Relaxed structures from a DFT study of these cases:
- the reaction Ru(dmbd)(CO)3 → RuC9H10O3(NH2)* (in which the surface's Si-N bond parts, with what it took from the surface in brackets; Ru(dmbd)(CO)3 = tricarbonyl(2,3-dimethylbutadiene)ruthenium) on amorphous Si3N4 with 4.3 NH2 and 4.3 NH per nm²
- the reaction N-H* + Ru(dmbd)(CO)3 → N-Ru(CO)3(dmbd·H)* (Ru(dmbd)(CO)3 = tricarbonyl(2,3-dimethylbutadiene)ruthenium) on amorphous Si3N4 with 4.3 NH2 and 4.3 NH per nm²
- the reaction Ru(dmbd)(CO)3 → Ru(dmbd)(CO)2* + CO (Ru(dmbd)(CO)3 = tricarbonyl(2,3-dimethylbutadiene)ruthenium) on amorphous Si3N4 with 4.3 NH2 and 4.3 NH per nm²
- tricarbonyl(2,3-dimethylbutadiene)ruthenium adsorbed on amorphous Si3N4 with 4.3 NH2 and 4.3 NH per nm²

They can include metastable forms and reference structures, such as a clean host or a free molecule. Learned potentials proposed many of the starting structures, and made any amorphous part.

A slab (C9H38N46O3RuSi31), relaxed in r2SCAN+rVV10 with the first 39 atoms held:
128
Lattice="10.7284 0 0 0.5929 10.8538 0 0 0 30" pbc="T T F"
H 2.188 4.547 6
H 5.754 2.33 6.18
H 10.494 4.26 6.169
H 3.997 7.335 6.398
H 6.981 8.052 6.418
H 3.483 2.948 6.589
H 6.258 10.457 6.727
H 5.228 4.858 6.786
Si 1.007 4.578 6.898
H 1.956 8.568 7.009
H 10.335 1.802 7.178
N 3.734 6.919 7.282
Si 5.192 1.868 7.478
N 3.711 2.662 7.536
N 8.811 6.255 7.483
H 2.967 10.382 7.474
N 5.474 0.144 7.553
H 8.732 0.884 7.606
H 11.187 8.916 7.608
N 0.959 6.191 7.706
Si 7.428 7.49 7.714
N 8.138 0.096 7.828
Si 4.791 5.75 7.882
Si 2.231 7.385 7.867
N 10.335 8.554 8.019
N 1.193 3.546 8.275
Si 10.277 6.88 8.401
N 3.258 10.443 8.433
Si 10.619 2.415 8.501
N 6.178 6.616 8.522
Si 6.696 0.455 8.708
N 6.376 2.136 8.839
Si 2.89 3.427 8.774
Si 9.291 9.658 8.783
Si 8.696 4.95 8.914
N 7.897 8.588 8.904
N 9.094 3.269 8.985
N 3.942 4.813 9.137
N 2.371 7.853 9.543
Si 2.258 0.797 9.611
N 0.538 1.139 9.559
Si 3.481 9.263 9.632
Si 7.498 3.026 9.84
N 9.798 5.959 9.796
N 7.271 4.738 9.889
N 3.077 2.258 9.99
N 4.979 8.639 10.032
Si 6.642 8.914 10.041
Si 6.423 6.196 10.207
N 7.099 10.528 10.343
N 9.644 10.533 10.309
Si 3.912 5.1 10.822
N 3.419 10.562 10.803
Si 10.527 0.268 10.898
Si 1.949 7.072 11.104
N 7.056 7.574 11.08
N 5.012 6.289 11.238
N 2.286 5.351 11.261
N 7.788 2.462 11.462
Si 10.033 5.744 11.465
Si 8.425 10.355 11.504
Si 3.647 2.441 11.614
N 4.619 3.793 11.597
Si 4.675 7.947 11.632
N 0.967 9.677 11.598
N 11.097 7.061 11.765
N 10.531 4.124 11.871
N 4.743 1.261 12.22
N 3.018 7.988 12.155
Si 4.378 10.7 12.249
N 10.483 1.352 12.271
Si 9.437 2.77 12.295
N 8.954 8.874 12.35
Si 1.483 4.269 12.413
Si 10.631 8.588 12.428
Si 6.449 1.77 12.541
H 5.07 3.958 12.494
N 8.706 6.025 12.534
Si 7.937 7.523 12.51
N 2.221 2.688 12.573
N 5.273 9.263 12.62
Si 2.132 9.371 12.85
N 7.393 0.395 12.902
Si 1.273 1.396 13.23
H 8.633 5.372 13.308
H 5.889 5.734 13.252
N 2.952 10.826 13.312
H 5.367 9.132 13.627
H 7.819 10.646 13.696
N 6.163 2.886 13.812
N 9.001 3.176 13.928
N 0.838 8.842 13.873
N 1.71 4.993 13.954
O 7.163 7.694 13.992
H 1.528 5.979 14.078
H 6.929 3.414 14.206
N 5.668 6.049 14.191
H 8.586 2.401 14.436
H 9.838 3.432 14.443
H 5.454 2.648 14.49
H 4.863 5.634 14.634
C 6.202 7.144 14.72
H 0.922 8.247 14.683
N 0.8 1.835 14.833
H 1.456 4.466 14.777
H 10.771 1.275 15.207
H 6.531 10.348 15.319
H 4.718 10.54 15.354
H 1.568 1.789 15.493
C 5.597 10.102 15.821
O 2.616 7.574 16.124
H 7.992 9.296 16.138
C 3.755 7.741 16.254
Ru 5.605 8 16.476
C 7.607 8.75 16.994
C 5.578 10.06 17.267
H 3.567 10.759 17.43
C 5.759 6.414 17.491
H 8.336 8.092 17.455
C 6.651 9.358 17.882
C 4.473 10.72 18.036
O 5.867 5.44 18.098
H 4.158 0.897 18.282
H 4.236 10.208 18.967
C 6.764 9.188 19.368
H 7.335 8.289 19.604
H 7.303 10.039 19.798
H 5.798 9.12 19.864
